Relaxed point defects in HfTi2N (Cmmm)

Each is one defect in a periodic cell, named by the atoms that it adds and removes. Nearby atoms may have rearranged, and its site needn't be the most stable one. Unless it was free, the lattice is the bulk crystal's, which may come from another functional.

One Ti vacancy (Hf12N12Ti23), relaxed in r2SCAN:
47
Lattice="-4.5999 8.4591 0 9.1999 0 -3.0473 -6.8999 -4.2295 -6.0945" pbc="T T T"
Ti 0.09 -2.847 -7.619
Ti -2.244 -1.38 -7.62
Ti -2.296 1.348 -7.614
Ti -4.575 2.875 -7.627
Ti 0 2.858 -7.621
N -6.894 0.091 -6.158
Hf -4.615 -0.024 -6.109
N -2.3 -0.012 -6.092
Hf 0.015 -0.019 -6.083
Hf 4.578 -0.013 -6.085
N -9.202 4.225 -6.101
Hf -6.899 4.21 -6.102
N -4.591 4.235 -6.1
Hf -2.296 4.217 -6.057
N -0.007 4.222 -6.093
Hf 2.29 4.206 -6.096
N 2.297 0.084 -6.034
Ti -4.678 -2.867 -4.573
Ti -2.363 -1.386 -4.571
Ti 2.299 -1.378 -4.63
Ti -6.902 1.267 -4.571
Ti -2.307 1.355 -4.579
Ti -4.613 2.857 -4.574
Ti -0.009 2.853 -4.551
Ti 4.607 2.864 -4.567
Ti -4.614 5.595 -4.565
Ti 0.01 5.594 -4.569
Ti 2.294 7.096 -4.569
Ti 2.301 1.407 -4.535
N -2.318 -0.008 -3.057
Hf -0.011 -0.013 -3.051
N 2.302 -0.007 -3.073
Hf 4.613 0.001 -3.044
N 6.915 0.016 -3.048
N -4.606 4.223 -3.043
Hf -2.303 4.227 -3.049
N 0.003 4.223 -3.024
Hf 2.309 4.216 -3.046
N 4.619 4.228 -3.045
Ti 0.012 5.641 -1.564
Ti -2.305 1.372 -1.538
Ti 2.314 1.37 -1.53
Ti 0.006 2.853 -1.467
Ti -4.6 5.597 -1.517
Ti -2.302 7.089 -1.546
Hf 0.007 -0.01 -0.042
Hf -2.274 4.22 -0.01

One Hf vacancy (Hf11N12Ti24), relaxed in r2SCAN:
47
Lattice="-4.5999 8.4591 0 9.1999 0 -3.0473 -6.8999 -4.2295 -6.0945" pbc="T T T"
Ti 0.019 -2.858 -7.664
Ti -4.575 2.864 -7.666
Ti -0.008 2.863 -7.657
Ti -2.302 -1.386 -7.61
Ti 2.302 -1.321 -7.619
Ti -2.3 1.319 -7.617
N -6.896 0.038 -6.096
Hf -4.597 -0.022 -6.087
N -2.296 -0.01 -6.082
Hf -0.001 0.001 -6.078
N 2.299 0.01 -6.084
Hf 4.6 0.001 -6.082
N -9.098 4.226 -6.091
Hf -6.843 4.227 -6.103
N -4.556 4.234 -6.149
Hf -2.297 4.231 -6.084
N -0.023 4.228 -6.146
Ti -4.599 -2.855 -4.61
Ti 2.292 -1.366 -4.557
Ti -6.895 1.384 -4.562
Ti -2.301 1.365 -4.555
Ti 4.595 2.845 -4.579
Ti -4.583 2.867 -4.594
Ti 0.001 2.864 -4.587
Ti -4.592 5.596 -4.585
Ti -0.003 5.597 -4.598
Ti -2.297 -1.367 -4.544
Ti 2.283 1.363 -4.547
Ti 2.299 7.085 -4.532
Hf -0.003 -0.002 -3.058
N 6.798 0.003 -3.05
Hf -6.9 4.228 -3.06
N -4.599 4.22 -3.058
Hf -2.299 4.229 -3.064
N -0.004 4.24 -3.06
Hf 2.297 4.251 -3.055
N -2.277 0.001 -2.995
N 2.256 -0.004 -2.993
Hf 4.543 0.002 -3.039
N 4.596 4.192 -3.046
Ti -2.292 1.367 -1.485
Ti 2.275 1.366 -1.475
Ti 0 2.91 -1.525
Ti -4.602 5.55 -1.522
Ti 0.003 5.616 -1.531
Ti -2.319 7.088 -1.478
Hf -2.3 4.23 0

One N vacancy (Hf12N11Ti24), relaxed in r2SCAN:
47
Lattice="-4.5999 8.4591 0 9.1999 0 -3.0473 -6.8999 -4.2295 -6.0945" pbc="T T T"
Ti 0.001 -2.86 -7.618
Ti -2.306 -1.37 -7.617
Ti 2.305 -1.37 -7.622
Ti -2.294 1.37 -7.62
Ti -4.601 2.86 -7.619
Ti 0.002 2.86 -7.613
Hf -9.201 0.01 -6.093
N -6.9 0 -6.095
Hf -4.598 -0.01 -6.096
N -2.296 0.002 -6.094
Hf 0.001 -0.011 -6.098
N 2.297 0.001 -6.099
Hf -6.859 4.228 -6.092
N -4.579 4.229 -6.091
Hf -2.288 4.227 -6.115
N 0.004 4.229 -6.085
Ti -4.598 -2.859 -4.565
Ti -2.305 -1.374 -4.575
Ti 2.301 -1.363 -4.572
Ti -6.904 1.371 -4.575
Ti -2.297 1.363 -4.572
Ti 2.298 1.365 -4.572
Ti -4.591 2.859 -4.565
Ti 0.002 2.864 -4.57
Ti 4.597 2.867 -4.57
Ti -4.589 5.595 -4.566
Ti -0.001 5.593 -4.57
Ti 2.289 7.094 -4.576
Hf -4.605 0.007 -3.051
N -2.304 -0.002 -3.052
N 2.296 0.001 -3.057
N 6.879 0 -3.051
Hf -6.905 4.233 -3.067
Hf 0.005 -0.004 -3.027
Hf 4.588 0.003 -3.027
Hf 9.159 0.001 -3.05
N -4.596 4.232 -3.042
Hf -2.295 4.223 -3.043
N 0.003 4.228 -3.043
Hf 2.299 4.24 -3.044
N 4.596 4.228 -3.048
Ti -2.308 1.37 -1.529
Ti 2.298 1.37 -1.528
Ti 0.004 2.858 -1.52
Ti -4.595 5.604 -1.519
Ti -0.005 5.599 -1.519
Ti -2.302 7.089 -1.53
